Relaxed structures from a DFT study of the etch step *NH + HCl(g) → Cl (on 1 Ga) + *NH-H (HCl splitting its H-Cl bond) on GaN(10-10), with one NH2 on each top Ga and one H on each top N

They can include metastable forms, forms that only their symmetry keeps from distorting, and reference structures, such as a clean host or a free molecule. Many lattices were held, and may come from another functional. Learned potentials proposed many of the starting structures, and made any amorphous part.

A slab (1 Cl, 48 Ga, 37 H and 60 N atoms), relaxed in r2SCAN+rVV10 with the first 72 atoms held:
146
Lattice="10.8451 0 0 -4.9375 9.0948 0 0 0 27.5" pbc="T T F"
H 2.153 0.94 6
H 4.947 2.454 6.001
H 7.739 3.969 6
H -0.313 5.485 6.001
H 2.476 7.003 6
H 5.271 8.517 6.001
H 4.32 0.944 6.148
H 7.113 2.458 6.148
H -0.94 3.975 6.149
H 1.854 5.49 6.149
H 4.644 7.007 6.148
H -3.407 8.523 6.148
N 1.445 0.383 6.471
N 4.237 1.899 6.471
N 7.03 3.414 6.471
N -1.023 4.93 6.472
N 1.769 6.446 6.472
N 4.561 7.962 6.471
H 8.385 1.216 7.479
H 0.332 2.733 7.479
H 3.125 4.248 7.479
H 5.918 5.764 7.479
H -2.135 7.279 7.479
H 0.656 8.796 7.479
Ga 1.394 0.711 8.309
Ga 4.186 2.227 8.309
Ga 6.979 3.743 8.309
Ga -1.074 5.258 8.309
Ga 1.718 6.775 8.31
Ga 4.51 8.29 8.309
N 8.537 0.934 8.448
N 0.484 2.45 8.448
N 3.276 3.966 8.448
N 6.068 5.481 8.448
N -1.985 6.997 8.448
N 0.807 8.513 8.448
Ga 6.809 0.778 9.312
N 3.084 0.95 9.274
Ga -1.244 2.294 9.312
N 5.876 2.466 9.274
Ga 1.548 3.81 9.312
N 8.668 3.982 9.274
Ga 4.341 5.326 9.312
N 0.615 5.498 9.275
Ga -3.712 6.841 9.312
N 3.407 7.013 9.274
Ga -0.92 8.357 9.312
N 6.199 8.529 9.274
N 7.122 0.198 11.127
Ga 2.79 1.514 11.105
N -0.93 1.714 11.127
Ga 5.582 3.03 11.106
N 1.862 3.23 11.127
Ga 8.374 4.546 11.106
N 4.654 4.745 11.127
Ga 0.321 6.062 11.106
N -3.399 6.261 11.127
Ga 3.113 7.577 11.106
N -0.607 7.777 11.128
Ga 5.905 9.093 11.105
Ga 5.421 0.001 12.048
N 1.697 0.198 12.031
Ga 8.213 1.517 12.047
N 4.489 1.714 12.031
Ga 0.16 3.033 12.048
N 7.282 3.229 12.032
Ga 2.952 4.549 12.048
N -0.771 4.745 12.031
Ga 5.745 6.064 12.048
N 2.021 6.261 12.031
Ga -2.309 7.58 12.048
N 4.813 7.777 12.031
Ga 1.39 0.761 13.874
N 8.514 0.948 13.875
Ga 4.185 2.272 13.869
N 0.461 2.471 13.877
Ga 6.966 3.79 13.86
N 3.259 3.985 13.873
Ga -1.076 5.308 13.861
N 6.047 5.512 13.884
Ga 1.725 6.829 13.862
N -2.008 7.021 13.883
Ga 4.511 8.334 13.878
N 0.784 8.537 13.88
Ga 6.819 0.752 14.817
N 3.086 0.953 14.816
Ga 9.601 2.264 14.796
N 5.884 2.466 14.786
Ga 1.564 3.783 14.797
N 8.676 3.983 14.765
Ga 4.344 5.305 14.812
N 0.634 5.499 14.771
Ga -3.71 6.835 14.808
N 3.415 7.022 14.803
Ga -0.914 8.339 14.799
N -4.631 8.55 14.827
N 7.123 0.197 16.643
Ga 2.803 1.555 16.634
N 9.885 1.723 16.63
Ga 5.567 3.047 16.61
N 1.841 3.237 16.628
Ga 8.331 4.515 16.577
N 4.637 4.738 16.626
Ga 0.375 6.073 16.583
N 7.43 6.257 16.634
Ga 3.112 7.598 16.641
N -0.577 7.782 16.622
Ga 10.798 0.02 16.656
N -0.788 4.773 17.446
N 4.51 1.685 17.502
N 7.283 3.197 17.481
N 2.047 6.232 17.517
N 4.832 7.728 17.499
Ga 8.213 1.496 17.643
Ga 0.12 3.052 17.555
Ga 2.966 4.504 17.62
Ga 5.745 5.999 17.644
Ga -2.076 7.172 17.604
Ga 0.52 9.071 17.64
N 1.566 0.452 17.704
H 1.265 1.181 18.416
H 4.345 2.074 18.441
H 7.088 3.645 18.398
H -0.972 5.054 18.419
H 1.804 6.596 18.45
H -3.169 8.84 18.43
H 4.792 8.001 18.496
N 0.479 2.52 19.317
N 3.311 3.817 19.337
N 6.134 5.16 19.269
N 8.311 1.009 19.437
N -1.858 6.864 19.386
N 0.85 8.424 19.368
H 5.366 4.552 19.548
H 2.596 3.15 19.62
H 1.748 8.842 19.649
H -0.198 1.887 19.734
H 9.103 0.464 19.782
H -1.011 7.267 19.773
H 0.635 3.272 19.98
H 6.268 5.839 20.016
H -2.658 7.058 19.985
H 8.164 1.778 20.083
H 3.368 4.514 20.074
H 0.183 8.78 20.05
Cl 6.121 8.316 20.303

A slab (1 Cl, 48 Ga, 37 H and 60 N atoms), relaxed in r2SCAN+rVV10 with the first 72 atoms held:
146
Lattice="10.8451 0 0 -4.9375 9.0948 0 0 0 27.5" pbc="T T F"
H 2.153 0.94 6
H 4.947 2.454 6.001
H 7.739 3.969 6
H -0.313 5.485 6.001
H 2.476 7.003 6
H 5.271 8.517 6.001
H 4.32 0.944 6.148
H 7.113 2.458 6.148
H -0.94 3.975 6.149
H 1.854 5.49 6.149
H 4.644 7.007 6.148
H -3.407 8.523 6.148
N 1.445 0.383 6.471
N 4.237 1.899 6.471
N 7.03 3.414 6.471
N -1.023 4.93 6.472
N 1.769 6.446 6.472
N 4.561 7.962 6.471
H 8.385 1.216 7.479
H 0.332 2.733 7.479
H 3.125 4.248 7.479
H 5.918 5.764 7.479
H -2.135 7.279 7.479
H 0.656 8.796 7.479
Ga 1.394 0.711 8.309
Ga 4.186 2.227 8.309
Ga 6.979 3.743 8.309
Ga -1.074 5.258 8.309
Ga 1.718 6.775 8.31
Ga 4.51 8.29 8.309
N 8.537 0.934 8.448
N 0.484 2.45 8.448
N 3.276 3.966 8.448
N 6.068 5.481 8.448
N -1.985 6.997 8.448
N 0.807 8.513 8.448
Ga 6.809 0.778 9.312
N 3.084 0.95 9.274
Ga -1.244 2.294 9.312
N 5.876 2.466 9.274
Ga 1.548 3.81 9.312
N 8.668 3.982 9.274
Ga 4.341 5.326 9.312
N 0.615 5.498 9.275
Ga -3.712 6.841 9.312
N 3.407 7.013 9.274
Ga -0.92 8.357 9.312
N 6.199 8.529 9.274
N 7.122 0.198 11.127
Ga 2.79 1.514 11.105
N -0.93 1.714 11.127
Ga 5.582 3.03 11.106
N 1.862 3.23 11.127
Ga 8.374 4.546 11.106
N 4.654 4.745 11.127
Ga 0.321 6.062 11.106
N -3.399 6.261 11.127
Ga 3.113 7.577 11.106
N -0.607 7.777 11.128
Ga 5.905 9.093 11.105
Ga 5.421 0.001 12.048
N 1.697 0.198 12.031
Ga 8.213 1.517 12.047
N 4.489 1.714 12.031
Ga 0.16 3.033 12.048
N 7.282 3.229 12.032
Ga 2.952 4.549 12.048
N -0.771 4.745 12.031
Ga 5.745 6.064 12.048
N 2.021 6.261 12.031
Ga -2.309 7.58 12.048
N 4.813 7.777 12.031
Ga 4.198 2.279 13.85
Ga 1.398 0.751 13.868
N 8.507 0.943 13.874
N 0.465 2.469 13.88
Ga 6.963 3.793 13.861
N 3.266 3.994 13.872
Ga -1.083 5.314 13.86
N 6.062 5.519 13.905
Ga 1.717 6.837 13.86
N -2.009 7.025 13.9
Ga 4.503 8.323 13.857
N 0.763 8.534 13.904
Ga 6.809 0.754 14.818
N 3.117 0.956 14.762
Ga 9.594 2.274 14.781
N 5.885 2.474 14.794
Ga 1.553 3.818 14.777
N 8.667 3.985 14.756
Ga 4.352 5.312 14.818
N 0.622 5.525 14.761
N 3.411 7.021 14.799
N 6.206 8.509 14.773
Ga -3.676 6.812 14.877
Ga -0.926 8.316 14.875
Ga 10.721 0.01 16.548
Ga 2.85 1.678 16.52
N 7.091 0.191 16.649
N 9.857 1.699 16.607
Ga 5.576 3.059 16.621
N 1.877 3.296 16.599
Ga 8.379 4.496 16.591
N 4.654 4.759 16.642
Ga 0.327 6.042 16.596
Ga 3.092 7.597 16.626
N -3.344 6.249 16.765
N -0.682 7.733 16.766
H -2.795 8.618 16.896
N 1.653 0.355 17.223
N -0.716 4.618 17.375
N 4.501 1.694 17.5
Ga 0.199 2.942 17.542
N 7.287 3.191 17.494
N 2.024 6.251 17.504
N 4.828 7.734 17.506
Ga 8.201 1.484 17.619
Ga 2.97 4.546 17.628
Ga 0.479 9.057 17.643
Ga 5.764 6.009 17.665
Ga -2.069 7.016 18.067
H 1.664 0.301 18.246
H 4.291 2.093 18.427
H 7.11 3.621 18.417
H -0.847 4.939 18.373
H 1.793 6.605 18.44
H 4.635 8.104 18.446
N 0.565 2.542 19.339
N 3.291 3.857 19.347
N 6.111 5.215 19.33
N 8.549 0.851 19.363
N 0.86 8.46 19.391
N -1.157 6.136 19.482
H 2.436 3.358 19.621
H 5.375 4.578 19.624
H 9.466 1.178 19.659
H 0.674 1.585 19.657
H -0.325 6.701 19.684
H 1.811 8.699 19.666
Cl -3.372 8.143 19.813
H 7.902 1.24 20.045
H -0.011 3.04 20.009
H 3.423 4.585 20.045
H 6.294 5.868 20.083
H 0.239 8.825 20.107
H -1.742 6.168 20.31

A slab (1 Cl, 48 Ga, 37 H and 60 N atoms), relaxed in r2SCAN+rVV10 with the first 72 atoms held:
146
Lattice="10.8451 0 0 -4.9375 9.0948 0 0 0 27.5" pbc="T T F"
H 2.153 0.94 6
H 4.947 2.454 6.001
H 7.739 3.969 6
H -0.313 5.485 6.001
H 2.476 7.003 6
H 5.271 8.517 6.001
H 4.32 0.944 6.148
H 7.113 2.458 6.148
H -0.94 3.975 6.149
H 1.854 5.49 6.149
H 4.644 7.007 6.148
H -3.407 8.523 6.148
N 1.445 0.383 6.471
N 4.237 1.899 6.471
N 7.03 3.414 6.471
N -1.023 4.93 6.472
N 1.769 6.446 6.472
N 4.561 7.962 6.471
H 8.385 1.216 7.479
H 0.332 2.733 7.479
H 3.125 4.248 7.479
H 5.918 5.764 7.479
H -2.135 7.279 7.479
H 0.656 8.796 7.479
Ga 1.394 0.711 8.309
Ga 4.186 2.227 8.309
Ga 6.979 3.743 8.309
Ga -1.074 5.258 8.309
Ga 1.718 6.775 8.31
Ga 4.51 8.29 8.309
N 8.537 0.934 8.448
N 0.484 2.45 8.448
N 3.276 3.966 8.448
N 6.068 5.481 8.448
N -1.985 6.997 8.448
N 0.807 8.513 8.448
Ga 6.809 0.778 9.312
N 3.084 0.95 9.274
Ga -1.244 2.294 9.312
N 5.876 2.466 9.274
Ga 1.548 3.81 9.312
N 8.668 3.982 9.274
Ga 4.341 5.326 9.312
N 0.615 5.498 9.275
Ga -3.712 6.841 9.312
N 3.407 7.013 9.274
Ga -0.92 8.357 9.312
N 6.199 8.529 9.274
N 7.122 0.198 11.127
Ga 2.79 1.514 11.105
N -0.93 1.714 11.127
Ga 5.582 3.03 11.106
N 1.862 3.23 11.127
Ga 8.374 4.546 11.106
N 4.654 4.745 11.127
Ga 0.321 6.062 11.106
N -3.399 6.261 11.127
Ga 3.113 7.577 11.106
N -0.607 7.777 11.128
Ga 5.905 9.093 11.105
Ga 5.421 0.001 12.048
N 1.697 0.198 12.031
Ga 8.213 1.517 12.047
N 4.489 1.714 12.031
Ga 0.16 3.033 12.048
N 7.282 3.229 12.032
Ga 2.952 4.549 12.048
N -0.771 4.745 12.031
Ga 5.745 6.064 12.048
N 2.021 6.261 12.031
Ga -2.309 7.58 12.048
N 4.813 7.777 12.031
Ga 1.388 0.759 13.869
N 8.522 0.958 13.876
Ga 4.184 2.277 13.868
N 0.462 2.473 13.882
Ga 6.977 3.794 13.868
N 3.255 3.989 13.883
Ga -1.076 5.302 13.865
N 6.048 5.507 13.882
Ga 1.719 6.822 13.865
N -2.009 7.016 13.877
Ga 4.515 8.339 13.868
N 0.788 8.537 13.878
Ga 6.823 0.768 14.789
N 3.09 0.958 14.792
Ga 9.608 2.275 14.815
N 5.884 2.476 14.795
Ga 1.559 3.781 14.815
N 8.678 3.989 14.794
Ga 4.351 5.302 14.813
N 0.629 5.498 14.786
Ga 7.138 6.826 14.814
N 3.42 7.019 14.788
Ga -0.922 8.338 14.784
N 6.207 8.54 14.808
Ga -0.009 0.025 16.641
N 7.131 0.208 16.621
Ga 2.775 1.526 16.621
N 9.904 1.719 16.646
Ga 5.576 3.066 16.621
Ga 8.361 4.563 16.618
N 4.647 4.754 16.646
Ga 0.302 6.071 16.598
N -3.399 6.266 16.642
Ga 3.121 7.603 16.603
N -0.614 7.774 16.614
N 1.858 3.225 16.654
N 1.718 0.164 17.507
N 4.511 1.692 17.476
N 7.292 3.211 17.503
N -0.757 4.72 17.494
N 2.026 6.254 17.468
N 4.825 7.755 17.51
Ga 0.489 9.086 17.471
Ga 8.229 1.501 17.621
Ga 0.18 2.999 17.639
Ga 2.966 4.523 17.62
Ga 5.767 6.027 17.63
Ga -2.29 7.54 17.613
H 7.093 3.618 18.431
H -0.911 5.099 18.434
H 1.893 6.531 18.44
H 1.595 0.478 18.477
H 4.296 1.882 18.467
H 4.613 8.07 18.461
N 6.145 5.364 19.347
N -1.783 6.976 19.348
N 8.372 0.839 19.393
N 0.291 2.364 19.397
N 0.755 8.595 19.38
N 3.259 4.339 19.455
H 0.334 7.68 19.576
H 1.746 8.667 19.648
H 9.342 0.983 19.689
H 5.26 5.004 19.722
H -2.369 6.215 19.684
H 1.234 2.24 19.767
H 3.373 3.385 19.803
H 5.109 0.16 19.942
H 7.834 1.421 20.036
H 2.495 4.722 20.005
H 6.45 6.085 19.995
H -1.903 7.743 20.013
H -0.2 2.944 20.071
Cl 3.315 1.132 20.424

A slab (1 Cl, 48 Ga, 37 H and 60 N atoms), relaxed in r2SCAN+rVV10 with the first 72 atoms held:
146
Lattice="10.8451 0 0 -4.9375 9.0948 0 0 0 27.5" pbc="T T F"
H 2.153 0.94 6
H 4.947 2.454 6.001
H 7.739 3.969 6
H -0.313 5.485 6.001
H 2.476 7.003 6
H 5.271 8.517 6.001
H 4.32 0.944 6.148
H 7.113 2.458 6.148
H -0.94 3.975 6.149
H 1.854 5.49 6.149
H 4.644 7.007 6.148
H -3.407 8.523 6.148
N 1.445 0.383 6.471
N 4.237 1.899 6.471
N 7.03 3.414 6.471
N -1.023 4.93 6.472
N 1.769 6.446 6.472
N 4.561 7.962 6.471
H 8.385 1.216 7.479
H 0.332 2.733 7.479
H 3.125 4.248 7.479
H 5.918 5.764 7.479
H -2.135 7.279 7.479
H 0.656 8.796 7.479
Ga 1.394 0.711 8.309
Ga 4.186 2.227 8.309
Ga 6.979 3.743 8.309
Ga -1.074 5.258 8.309
Ga 1.718 6.775 8.31
Ga 4.51 8.29 8.309
N 8.537 0.934 8.448
N 0.484 2.45 8.448
N 3.276 3.966 8.448
N 6.068 5.481 8.448
N -1.985 6.997 8.448
N 0.807 8.513 8.448
Ga 6.809 0.778 9.312
N 3.084 0.95 9.274
Ga -1.244 2.294 9.312
N 5.876 2.466 9.274
Ga 1.548 3.81 9.312
N 8.668 3.982 9.274
Ga 4.341 5.326 9.312
N 0.615 5.498 9.275
Ga -3.712 6.841 9.312
N 3.407 7.013 9.274
Ga -0.92 8.357 9.312
N 6.199 8.529 9.274
N 7.122 0.198 11.127
Ga 2.79 1.514 11.105
N -0.93 1.714 11.127
Ga 5.582 3.03 11.106
N 1.862 3.23 11.127
Ga 8.374 4.546 11.106
N 4.654 4.745 11.127
Ga 0.321 6.062 11.106
N -3.399 6.261 11.127
Ga 3.113 7.577 11.106
N -0.607 7.777 11.128
Ga 5.905 9.093 11.105
Ga 5.421 0.001 12.048
N 1.697 0.198 12.031
Ga 8.213 1.517 12.047
N 4.489 1.714 12.031
Ga 0.16 3.033 12.048
N 7.282 3.229 12.032
Ga 2.952 4.549 12.048
N -0.771 4.745 12.031
Ga 5.745 6.064 12.048
N 2.021 6.261 12.031
Ga -2.309 7.58 12.048
N 4.813 7.777 12.031
Ga 4.198 2.28 13.85
Ga 1.398 0.752 13.868
N 8.507 0.944 13.874
N 0.465 2.47 13.88
Ga 6.963 3.794 13.861
N 3.266 3.994 13.872
Ga -1.083 5.314 13.86
N 6.061 5.52 13.905
Ga 1.717 6.838 13.86
N -2.009 7.026 13.9
Ga 4.503 8.325 13.857
N 0.763 8.534 13.904
Ga 6.809 0.755 14.817
N 3.117 0.957 14.762
Ga 9.593 2.275 14.781
N 5.885 2.475 14.794
Ga 1.552 3.819 14.777
N 8.667 3.986 14.757
Ga 4.351 5.313 14.817
N 0.622 5.526 14.762
N 3.411 7.023 14.798
N 6.206 8.511 14.773
Ga -3.677 6.813 14.877
Ga -0.927 8.317 14.875
Ga 10.722 0.011 16.549
Ga 2.85 1.68 16.52
N 7.091 0.194 16.648
N 9.857 1.7 16.607
Ga 5.575 3.06 16.621
N 1.875 3.297 16.599
Ga 8.378 4.498 16.591
N 4.653 4.759 16.641
Ga 0.327 6.044 16.597
Ga 3.092 7.6 16.625
N -3.345 6.25 16.764
N -0.682 7.735 16.766
H -2.793 8.621 16.896
N 1.654 0.356 17.224
N -0.717 4.62 17.377
N 4.501 1.695 17.501
Ga 0.197 2.944 17.542
N 7.286 3.192 17.493
N 2.024 6.254 17.504
N 4.827 7.735 17.506
Ga 8.201 1.486 17.619
Ga 2.969 4.549 17.627
Ga 0.48 9.058 17.643
Ga 5.763 6.01 17.664
Ga -2.07 7.018 18.067
H 1.665 0.301 18.247
H 4.291 2.094 18.428
H 7.108 3.623 18.416
H -0.851 4.939 18.374
H 1.794 6.61 18.439
H 4.636 8.104 18.446
N 0.563 2.542 19.338
N 3.288 3.859 19.347
N 6.108 5.21 19.327
N 8.546 0.856 19.364
N 0.869 8.455 19.387
N -1.158 6.142 19.483
H 2.432 3.36 19.619
H 5.369 4.575 19.62
H 9.467 1.175 19.658
H 0.673 1.585 19.655
H -0.316 6.696 19.672
H 1.817 8.706 19.664
Cl -3.385 8.137 19.811
H 7.903 1.253 20.045
H -0.014 3.038 20.009
H 3.419 4.586 20.045
H 6.295 5.86 20.082
H 0.243 8.807 20.106
H -1.734 6.193 20.317

A slab (1 Cl, 48 Ga, 37 H and 60 N atoms), relaxed in r2SCAN+rVV10 with the first 72 atoms held:
146
Lattice="10.8451 0 0 -4.9375 9.0948 0 0 0 27.5" pbc="T T F"
H 2.153 0.94 6
H 4.947 2.454 6.001
H 7.739 3.969 6
H -0.313 5.485 6.001
H 2.476 7.003 6
H 5.271 8.517 6.001
H 4.32 0.944 6.148
H 7.113 2.458 6.148
H -0.94 3.975 6.149
H 1.854 5.49 6.149
H 4.644 7.007 6.148
H -3.407 8.523 6.148
N 1.445 0.383 6.471
N 4.237 1.899 6.471
N 7.03 3.414 6.471
N -1.023 4.93 6.472
N 1.769 6.446 6.472
N 4.561 7.962 6.471
H 8.385 1.216 7.479
H 0.332 2.733 7.479
H 3.125 4.248 7.479
H 5.918 5.764 7.479
H -2.135 7.279 7.479
H 0.656 8.796 7.479
Ga 1.394 0.711 8.309
Ga 4.186 2.227 8.309
Ga 6.979 3.743 8.309
Ga -1.074 5.258 8.309
Ga 1.718 6.775 8.31
Ga 4.51 8.29 8.309
N 8.537 0.934 8.448
N 0.484 2.45 8.448
N 3.276 3.966 8.448
N 6.068 5.481 8.448
N -1.985 6.997 8.448
N 0.807 8.513 8.448
Ga 6.809 0.778 9.312
N 3.084 0.95 9.274
Ga -1.244 2.294 9.312
N 5.876 2.466 9.274
Ga 1.548 3.81 9.312
N 8.668 3.982 9.274
Ga 4.341 5.326 9.312
N 0.615 5.498 9.275
Ga -3.712 6.841 9.312
N 3.407 7.013 9.274
Ga -0.92 8.357 9.312
N 6.199 8.529 9.274
N 7.122 0.198 11.127
Ga 2.79 1.514 11.105
N -0.93 1.714 11.127
Ga 5.582 3.03 11.106
N 1.862 3.23 11.127
Ga 8.374 4.546 11.106
N 4.654 4.745 11.127
Ga 0.321 6.062 11.106
N -3.399 6.261 11.127
Ga 3.113 7.577 11.106
N -0.607 7.777 11.128
Ga 5.905 9.093 11.105
Ga 5.421 0.001 12.048
N 1.697 0.198 12.031
Ga 8.213 1.517 12.047
N 4.489 1.714 12.031
Ga 0.16 3.033 12.048
N 7.282 3.229 12.032
Ga 2.952 4.549 12.048
N -0.771 4.745 12.031
Ga 5.745 6.064 12.048
N 2.021 6.261 12.031
Ga -2.309 7.58 12.048
N 4.813 7.777 12.031
Ga 1.399 0.752 13.868
N 8.511 0.945 13.872
Ga 4.202 2.28 13.851
N 0.469 2.47 13.88
Ga 6.967 3.795 13.86
N 3.272 3.995 13.873
Ga -1.079 5.316 13.86
N 6.067 5.522 13.907
Ga 1.722 6.839 13.86
N -2.005 7.027 13.9
Ga 4.506 8.325 13.856
N 0.768 8.535 13.904
Ga 6.814 0.756 14.817
N 3.12 0.955 14.76
Ga 9.595 2.278 14.78
N 5.888 2.476 14.795
Ga 1.558 3.817 14.775
N 8.668 3.989 14.754
Ga 4.358 5.314 14.819
N 0.629 5.524 14.758
N 3.415 7.022 14.8
N 6.208 8.511 14.771
Ga -3.67 6.816 14.88
Ga -0.921 8.316 14.875
Ga 10.715 0.018 16.544
Ga 2.854 1.666 16.52
N 7.097 0.195 16.646
N 9.858 1.707 16.602
Ga 5.583 3.06 16.622
N 1.888 3.29 16.598
Ga 8.383 4.502 16.59
N 4.663 4.763 16.648
Ga 0.335 6.045 16.592
Ga 3.1 7.602 16.627
N -3.333 6.259 16.771
N -0.671 7.735 16.766
H -2.817 8.605 16.902
N 1.646 0.353 17.221
N -0.708 4.62 17.36
N 4.507 1.692 17.499
Ga 0.203 2.946 17.532
N 7.292 3.197 17.495
N 2.031 6.251 17.503
N 4.832 7.742 17.509
Ga 8.207 1.486 17.629
Ga 2.975 4.548 17.615
Ga 0.491 9.056 17.642
Ga 5.773 6.023 17.666
Ga -2.042 7.015 18.079
H 1.644 0.295 18.244
H 4.299 2.085 18.427
H 7.121 3.622 18.42
H -0.833 4.934 18.364
H 1.798 6.603 18.44
H 4.633 8.127 18.444
N 0.329 2.471 19.337
N 3.276 3.861 19.346
N 6.122 5.256 19.343
N 8.569 0.84 19.359
N 0.862 8.453 19.39
N -1.131 6.101 19.481
H 9.46 1.266 19.636
H 2.435 3.363 19.635
H 0.924 1.738 19.704
H 5.397 4.614 19.653
H -0.318 6.685 19.703
H 1.813 8.688 19.669
Cl -3.254 8.184 19.831
H 7.893 1.186 20.037
H 0.237 3.214 20.017
H 3.416 4.587 20.044
H 6.302 5.922 20.086
H 0.239 8.819 20.105
H -1.728 6.104 20.302

A slab (1 Cl, 48 Ga, 37 H and 60 N atoms), relaxed in r2SCAN+rVV10 with the first 72 atoms held:
146
Lattice="10.8451 0 0 -4.9375 9.0948 0 0 0 27.5" pbc="T T F"
H 2.153 0.94 6
H 4.947 2.454 6.001
H 7.739 3.969 6
H -0.313 5.485 6.001
H 2.476 7.003 6
H 5.271 8.517 6.001
H 4.32 0.944 6.148
H 7.113 2.458 6.148
H -0.94 3.975 6.149
H 1.854 5.49 6.149
H 4.644 7.007 6.148
H -3.407 8.523 6.148
N 1.445 0.383 6.471
N 4.237 1.899 6.471
N 7.03 3.414 6.471
N -1.023 4.93 6.472
N 1.769 6.446 6.472
N 4.561 7.962 6.471
H 8.385 1.216 7.479
H 0.332 2.733 7.479
H 3.125 4.248 7.479
H 5.918 5.764 7.479
H -2.135 7.279 7.479
H 0.656 8.796 7.479
Ga 1.394 0.711 8.309
Ga 4.186 2.227 8.309
Ga 6.979 3.743 8.309
Ga -1.074 5.258 8.309
Ga 1.718 6.775 8.31
Ga 4.51 8.29 8.309
N 8.537 0.934 8.448
N 0.484 2.45 8.448
N 3.276 3.966 8.448
N 6.068 5.481 8.448
N -1.985 6.997 8.448
N 0.807 8.513 8.448
Ga 6.809 0.778 9.312
N 3.084 0.95 9.274
Ga -1.244 2.294 9.312
N 5.876 2.466 9.274
Ga 1.548 3.81 9.312
N 8.668 3.982 9.274
Ga 4.341 5.326 9.312
N 0.615 5.498 9.275
Ga -3.712 6.841 9.312
N 3.407 7.013 9.274
Ga -0.92 8.357 9.312
N 6.199 8.529 9.274
N 7.122 0.198 11.127
Ga 2.79 1.514 11.105
N -0.93 1.714 11.127
Ga 5.582 3.03 11.106
N 1.862 3.23 11.127
Ga 8.374 4.546 11.106
N 4.654 4.745 11.127
Ga 0.321 6.062 11.106
N -3.399 6.261 11.127
Ga 3.113 7.577 11.106
N -0.607 7.777 11.128
Ga 5.905 9.093 11.105
Ga 5.421 0.001 12.048
N 1.697 0.198 12.031
Ga 8.213 1.517 12.047
N 4.489 1.714 12.031
Ga 0.16 3.033 12.048
N 7.282 3.229 12.032
Ga 2.952 4.549 12.048
N -0.771 4.745 12.031
Ga 5.745 6.064 12.048
N 2.021 6.261 12.031
Ga -2.309 7.58 12.048
N 4.813 7.777 12.031
Ga 1.399 0.752 13.865
N 8.507 0.939 13.872
Ga 4.2 2.279 13.851
N 0.466 2.47 13.876
Ga 6.965 3.796 13.856
N 3.27 3.995 13.87
Ga -1.081 5.318 13.858
N 6.066 5.523 13.907
Ga 1.72 6.843 13.858
N -2.006 7.028 13.903
Ga 4.51 8.323 13.859
N 0.764 8.537 13.908
N 8.668 3.987 14.747
Ga 6.812 0.755 14.821
N 3.115 0.957 14.761
Ga 9.592 2.275 14.772
N 5.89 2.476 14.791
Ga 1.553 3.823 14.766
Ga 4.356 5.313 14.816
N 0.626 5.531 14.758
N 3.413 7.023 14.798
N 6.214 8.511 14.775
Ga -3.67 6.813 14.886
Ga -0.928 8.32 14.879
Ga 10.731 0.017 16.549
Ga 2.84 1.685 16.513
N 9.851 1.701 16.59
Ga 5.587 3.07 16.616
N 1.87 3.305 16.584
Ga 8.377 4.494 16.58
N 4.655 4.764 16.641
Ga 0.335 6.05 16.592
Ga 3.104 7.597 16.625
N 7.086 0.185 16.661
N -3.335 6.243 16.773
N -0.676 7.734 16.778
H -2.798 8.63 17.005
N 1.644 0.386 17.262
N -0.715 4.628 17.35
N 4.498 1.717 17.472
Ga 0.188 2.942 17.516
N 7.302 3.185 17.501
N 2.031 6.256 17.513
N 4.839 7.733 17.497
Ga 8.205 1.47 17.623
Ga 2.968 4.54 17.618
Ga 0.459 9.078 17.638
Ga 5.769 6.012 17.669
Ga -2.049 6.996 18.09
H 1.629 0.418 18.284
H 4.291 2.094 18.408
H 7.106 3.623 18.417
H -0.862 4.898 18.354
H 4.69 8.15 18.428
H 1.835 6.622 18.451
N 8.632 0.761 19.314
N 0.528 2.432 19.293
N 3.248 3.82 19.334
N 6.068 5.173 19.321
N -1.116 6.093 19.495
N 0.733 8.643 19.463
H 0.073 1.563 19.56
H 2.458 3.208 19.567
H 5.306 4.559 19.599
H -0.186 6.487 19.632
H 7.942 0.111 19.676
Cl -3.343 8.04 19.779
H -0.161 8.483 19.925
H 6.062 0.35 19.952
H 8.81 1.445 20.041
H 0.22 3.135 19.96
H 3.304 4.513 20.074
H 6.287 5.797 20.089
H -1.621 6.244 20.361
